Relaxed surfaces of CdOHBr (P63mc)

Miller indices refer to the conventional cell with roughly a = 3.8 Å, c = 11.0 Å. A slab's termination, or an adsorbate's site, needn't be the most stable one. Unless it was free, the lattice is the bulk crystal's, which may come from another functional.

A (10-11) slab (8 Br, 8 Cd, 8 H and 8 O atoms), relaxed in r2SCAN+rVV10 with the first 12 atoms held:
32
Lattice="3.7526 0 0 1.8763 10.9849 0 0 0 26.8141" pbc="T T F"
O 1.876 9.795 11.576
Cd 1.876 3.439 11.876
H 1.876 10.722 11.863
Cd 3.753 8.771 12.393
Br 1.876 6.686 12.881
O 3.753 3.822 13.128
Br 1.876 1.033 13.399
H 3.753 4.749 13.415
O 3.753 8.833 14.68
Cd 3.753 2.477 14.98
H 3.753 9.761 14.968
Cd 1.876 7.809 15.497
Br 1.876 4.467 6.981
H 1.876 0.579 8.431
O 3.753 10.612 8.584
Cd 3.753 4.628 8.844
Cd 1.876 9.827 9.261
Br 3.753 7.676 9.675
Br 3.753 2.1 10.208
O 1.876 4.879 10.214
H 1.876 5.806 10.49
O 1.876 3.127 16.045
H 1.876 4.094 16.081
Br 3.753 5.793 16.264
Br 3.753 0.453 17.07
O 1.876 8.223 17.737
H 1.876 9.193 17.814
Cd 1.876 2.358 18.165
Cd 3.753 7.161 18.592
O 3.753 2.932 19.055
H 3.753 3.731 19.594
Br 1.876 6.004 20.128

A (10-12) slab (8 Br, 8 Cd, 8 H and 8 O atoms), relaxed in r2SCAN+rVV10 with the first 9 atoms held:
32
Lattice="3.7526 0 0 0 12.3431 0 0 0 26.3817" pbc="T T F"
Cd 1.876 1.634 11.846
Br 1.876 11.266 12.715
O 0 1.69 13.155
O 1.876 7.861 13.155
Br 1.876 4.524 13.636
H 0 2.515 13.666
Cd 0 6.665 13.688
H 1.876 8.687 13.666
Cd 0 12.266 14.609
Br 1.876 3.77 7.312
O 1.876 10.999 7.846
H 1.876 11.959 7.923
Br 1.876 7.878 8.021
Cd 0 9.983 8.173
Cd 0 3.406 9.135
Br 0 0.72 9.925
O 0 9.476 10.496
O 1.876 3.415 10.558
Cd 1.876 8.284 10.727
Br 0 6.165 10.94
H 1.876 4.277 10.994
H 0 10.318 10.97
O 1.876 0.435 15.803
O 0 6.299 15.964
H 1.876 1.358 16.096
Br 0 9.793 16.167
Cd 1.876 4.971 16.255
H 0 7.181 16.366
Br 0 3.284 17.281
Cd 1.876 11.397 17.582
O 0 11.84 18.604
H 0 0.303 19.128
